Relaxed structures: Fm-3m NaCl(110) on Pnma GeS(100)

5 cells of NaCl(110) on 7 of GeS(100), with [001] along [011]; the film is strained by +4.3% and −2.2% in the plane and −0.2% along its normal. The learned potential PET-MAD placed the film on the substrate, for up to three pairs of terminations. DFT then relaxed up to 6 Å on each side of the interface, with the rest of the substrate held and the rest of the film rigid, and the same atoms of each slab alone.

The interface (50 Cl, 70 Ge, 50 Na and 70 S atoms), relaxed in r2SCAN+rVV10:
240
Lattice="3.6021 4.4093 0 -14.4083 13.2279 0 0 0 57.6" pbc="T T F"
Ge -0.901 2.646 6.569
Ge -4.503 7.055 6.569
Ge -0.901 7.055 6.569
Ge -11.707 11.464 6.569
Ge -8.105 11.464 6.569
Ge -4.503 11.464 6.569
Ge -11.707 15.874 6.569
S -2.699 4.247 6.879
S 0.903 4.247 6.879
S -6.301 8.656 6.879
S -2.699 8.656 6.879
S -13.505 13.065 6.879
S -9.903 13.065 6.879
S -6.301 13.065 6.879
S -0.897 2.056 8.91
S -4.499 6.465 8.91
S -0.897 6.465 8.91
S -11.703 10.875 8.91
S -8.101 10.875 8.91
S -4.499 10.875 8.91
S -11.703 15.284 8.91
Ge -2.698 4.867 9.212
Ge 0.904 4.867 9.212
Ge -9.902 9.276 9.212
Ge -6.3 9.276 9.212
Ge -2.698 9.276 9.212
Ge -13.505 13.685 9.212
Ge -9.902 13.685 9.212
Ge -0.9 3.83 11.933
Ge 2.702 3.83 11.933
Ge -8.105 8.239 11.933
Ge -4.503 8.239 11.933
Ge -0.9 8.239 11.933
Ge -11.707 12.649 11.933
Ge -8.105 12.649 11.933
S 0.9 2.235 12.229
S -6.304 6.644 12.229
S -2.702 6.644 12.229
S 0.901 6.644 12.229
S -9.906 11.054 12.229
S -6.304 11.054 12.229
S -9.906 15.463 12.229
S -4.503 4.44 14.298
S -0.9 4.44 14.298
S 2.702 4.44 14.298
S -8.105 8.849 14.298
S -4.503 8.849 14.298
S -11.707 13.258 14.298
S -8.105 13.258 14.298
Ge 0.9 1.626 14.594
Ge -6.304 6.035 14.594
Ge -2.702 6.035 14.594
Ge 0.9 6.035 14.594
Ge -9.906 10.444 14.594
Ge -6.304 10.444 14.594
Ge -9.906 14.854 14.594
Ge -0.9 2.784 17.193
Ge -4.503 7.193 17.193
Ge -0.9 7.193 17.193
Ge -11.707 11.602 17.193
Ge -8.105 11.602 17.193
Ge -4.503 11.602 17.193
Ge -11.707 16.012 17.193
S -2.702 4.379 17.488
S 0.9 4.379 17.488
S -6.304 8.788 17.488
S -2.702 8.788 17.488
S -13.508 13.198 17.488
S -9.906 13.197 17.488
S -6.304 13.197 17.488
S -0.9 2.174 19.558
S -4.503 6.584 19.558
S -0.9 6.584 19.558
S -11.707 10.993 19.558
S -8.105 10.993 19.558
S -4.503 10.993 19.558
S -11.707 15.402 19.558
Ge -2.702 4.988 19.853
Ge 0.901 4.988 19.853
Ge -9.906 9.398 19.853
Ge -6.304 9.398 19.853
Ge -2.702 9.398 19.853
Ge -13.508 13.807 19.853
Ge -9.906 13.807 19.853
Ge -0.9 3.83 22.452
Ge 2.702 3.83 22.452
Ge -8.105 8.239 22.452
Ge -4.503 8.239 22.452
Ge -0.9 8.239 22.452
Ge -11.707 12.649 22.452
Ge -8.105 12.649 22.452
S 0.9 2.235 22.747
S -6.304 6.644 22.747
S -2.702 6.644 22.747
S 0.901 6.644 22.747
S -9.906 11.054 22.747
S -6.304 11.054 22.747
S -9.906 15.463 22.747
S -4.503 4.44 24.817
S -0.9 4.44 24.817
S 2.702 4.44 24.817
S -8.105 8.849 24.817
S -4.503 8.849 24.817
S -11.707 13.258 24.817
S -8.105 13.258 24.817
Ge 0.9 1.626 25.113
Ge -6.304 6.035 25.113
Ge -2.702 6.035 25.113
Ge 0.9 6.035 25.113
Ge -9.906 10.444 25.113
Ge -6.304 10.444 25.113
Ge -9.906 14.854 25.113
Ge -0.887 2.676 27.84
Ge -4.508 7.085 27.781
Ge -0.912 7.1 27.831
Ge -11.698 11.524 27.754
Ge -4.539 11.517 27.804
Ge -8.098 11.502 27.91
Ge -11.714 15.933 27.86
S -13.518 13.12 27.983
S -2.701 4.28 28.089
S -6.318 8.696 28.065
S -2.716 8.69 28.087
S 0.901 4.292 28.193
S -9.893 13.123 28.155
S -6.322 13.106 28.155
S -4.517 6.462 30.129
S -4.519 10.907 30.147
S -11.717 10.974 30.095
S -0.879 2.077 30.178
S -0.922 6.505 30.207
S -8.092 10.833 30.282
S -11.706 15.279 30.264
Ge -2.733 4.837 30.429
Ge -6.282 9.214 30.395
Ge -2.723 9.322 30.436
Ge -13.523 13.595 30.391
Ge 0.915 4.976 30.507
Ge -9.96 9.322 30.545
Ge -9.854 13.78 30.45
Cl -2.312 2.778 33.427
Cl -5.096 5.537 33.419
Na -3.308 7.73 33.411
Cl -7.971 8.266 33.412
Cl -10.914 10.723 33.402
Na -9.138 12.894 33.447
Cl -13.747 13.536 33.423
Na -11.935 15.747 33.388
Na -0.511 4.974 33.499
Na -6.146 10.489 33.482
Na -0.825 1.55 35.317
Cl 1.002 3.732 35.339
Na -3.708 4.16 35.299
Cl -1.915 6.377 35.325
Na -6.54 6.888 35.279
Cl -4.73 9.081 35.303
Na -9.443 9.492 35.312
Cl -7.647 11.702 35.35
Na -12.328 12.12 35.276
Cl -10.536 14.338 35.282
Cl -2.251 2.871 37.317
Na -0.447 5.074 37.31
Cl -5.128 5.523 37.306
Na -3.327 7.727 37.304
Cl -7.998 8.169 37.309
Na -6.195 10.37 37.309
Cl -10.889 10.821 37.305
Na -9.092 13.031 37.303
Cl -13.772 13.442 37.303
Na -11.97 15.642 37.299
Na -0.803 1.551 39.267
Cl 0.998 3.755 39.267
Na -3.685 4.196 39.267
Cl -1.884 6.401 39.267
Na -6.567 6.842 39.267
Cl -4.766 9.047 39.267
Na -9.448 9.488 39.267
Cl -7.647 11.692 39.267
Na -12.33 12.133 39.267
Cl -10.529 14.338 39.267
Cl -2.244 2.874 41.225
Na -0.443 5.078 41.225
Cl -5.126 5.519 41.225
Na -3.325 7.724 41.225
Cl -8.007 8.165 41.225
Na -6.206 10.37 41.225
Cl -10.889 10.81 41.225
Na -9.088 13.015 41.225
Cl -13.771 13.456 41.225
Na -11.97 15.661 41.225
Na -0.803 1.551 43.184
Cl 0.998 3.755 43.184
Na -3.685 4.196 43.184
Cl -1.884 6.401 43.184
Na -6.567 6.842 43.184
Cl -4.766 9.047 43.184
Na -9.448 9.488 43.184
Cl -7.647 11.692 43.184
Na -12.33 12.133 43.184
Cl -10.529 14.338 43.184
Cl -2.244 2.874 45.143
Na -0.443 5.078 45.143
Cl -5.126 5.519 45.143
Na -3.325 7.724 45.143
Cl -8.007 8.165 45.143
Na -6.206 10.37 45.143
Cl -10.889 10.81 45.143
Na -9.088 13.015 45.143
Cl -13.771 13.456 45.143
Na -11.97 15.661 45.143
Na -0.807 1.551 47.071
Cl 0.998 3.756 47.118
Na -3.689 4.196 47.071
Cl -1.883 6.402 47.118
Na -6.571 6.842 47.071
Cl -4.765 9.048 47.118
Na -9.452 9.487 47.071
Cl -7.647 11.693 47.118
Na -12.334 12.133 47.071
Cl -10.528 14.339 47.118
Cl -2.245 2.875 49.044
Cl -5.127 5.521 49.044
Cl -8.008 8.166 49.044
Cl -10.89 10.812 49.044
Cl -13.771 13.458 49.044
Na -0.439 5.083 49.131
Na -3.321 7.728 49.131
Na -6.203 10.374 49.131
Na -9.084 13.02 49.131
Na -11.966 15.665 49.131
Na -0.803 1.555 50.849
Na -3.685 4.2 50.849
Na -6.567 6.846 50.849
Na -9.448 9.491 50.849
Na -12.33 12.137 50.849
Cl 0.998 3.756 51.036
Cl -1.884 6.401 51.036
Cl -4.766 9.047 51.036
Cl -7.647 11.692 51.036
Cl -10.529 14.338 51.036

The strained slab of Fm-3m NaCl(110) alone (50 Cl and 50 Na atoms), relaxed in r2SCAN+rVV10:
100
Lattice="3.6021 4.4093 0 -14.4083 13.2279 0 0 0 30.72" pbc="T T F"
Cl -2.245 2.872 6.526
Cl -5.131 5.514 6.529
Cl -8.001 8.17 6.525
Cl -10.897 10.802 6.529
Cl -13.765 13.46 6.527
Na -0.455 5.07 6.707
Na -3.332 7.721 6.713
Na -6.19 10.39 6.708
Na -9.111 12.998 6.712
Na -11.959 15.677 6.713
Na -0.799 1.553 8.424
Na -3.687 4.194 8.425
Na -6.566 6.845 8.429
Na -9.446 9.488 8.422
Na -12.332 12.134 8.43
Cl 0.998 3.76 8.518
Cl -1.885 6.402 8.519
Cl -4.768 9.049 8.522
Cl -7.648 11.693 8.518
Cl -10.532 14.34 8.521
Cl -2.243 2.875 10.455
Na -0.441 5.082 10.499
Cl -5.124 5.521 10.454
Na -3.324 7.726 10.501
Cl -8.008 8.164 10.454
Na -6.211 10.368 10.499
Cl -10.886 10.811 10.455
Na -9.085 13.017 10.5
Cl -13.77 13.457 10.455
Na -11.973 15.662 10.5
Na -0.801 1.552 12.426
Cl 1 3.756 12.426
Na -3.682 4.197 12.426
Cl -1.881 6.402 12.426
Na -6.564 6.843 12.426
Cl -4.763 9.048 12.426
Na -9.446 9.489 12.426
Cl -7.645 11.693 12.426
Na -12.327 12.134 12.426
Cl -10.526 14.339 12.426
Cl -2.242 2.875 14.385
Na -0.441 5.079 14.385
Cl -5.123 5.52 14.385
Na -3.322 7.725 14.385
Cl -8.005 8.166 14.385
Na -6.204 10.37 14.385
Cl -10.887 10.811 14.385
Na -9.085 13.016 14.385
Cl -13.768 13.457 14.385
Na -11.967 15.662 14.385
Na -0.801 1.552 16.344
Cl 1 3.756 16.344
Na -3.682 4.197 16.344
Cl -1.881 6.402 16.344
Na -6.564 6.843 16.344
Cl -4.763 9.048 16.344
Na -9.446 9.489 16.344
Cl -7.645 11.693 16.344
Na -12.327 12.134 16.344
Cl -10.526 14.339 16.344
Cl -2.242 2.875 18.303
Na -0.441 5.079 18.303
Cl -5.123 5.52 18.303
Na -3.322 7.725 18.303
Cl -8.005 8.166 18.303
Na -6.204 10.37 18.303
Cl -10.887 10.811 18.303
Na -9.085 13.016 18.303
Cl -13.768 13.457 18.303
Na -11.967 15.662 18.303
Na -0.805 1.552 20.231
Na -3.687 4.197 20.231
Na -6.568 6.843 20.231
Na -9.45 9.488 20.231
Na -12.332 12.134 20.231
Cl 1.001 3.757 20.277
Cl -1.881 6.403 20.277
Cl -4.762 9.049 20.277
Cl -7.644 11.694 20.277
Cl -10.526 14.34 20.277
Cl -2.242 2.876 22.204
Cl -5.124 5.522 22.204
Cl -8.006 8.167 22.204
Cl -10.887 10.813 22.204
Cl -13.769 13.459 22.204
Na -0.437 5.084 22.291
Na -3.319 7.729 22.291
Na -6.2 10.375 22.291
Na -9.082 13.021 22.291
Na -11.963 15.666 22.291
Na -0.801 1.556 24.009
Na -3.683 4.201 24.009
Na -6.564 6.847 24.009
Na -9.446 9.492 24.009
Na -12.328 12.138 24.009
Cl 1 3.757 24.195
Cl -1.881 6.402 24.195
Cl -4.763 9.048 24.195
Cl -7.645 11.693 24.195
Cl -10.527 14.339 24.195
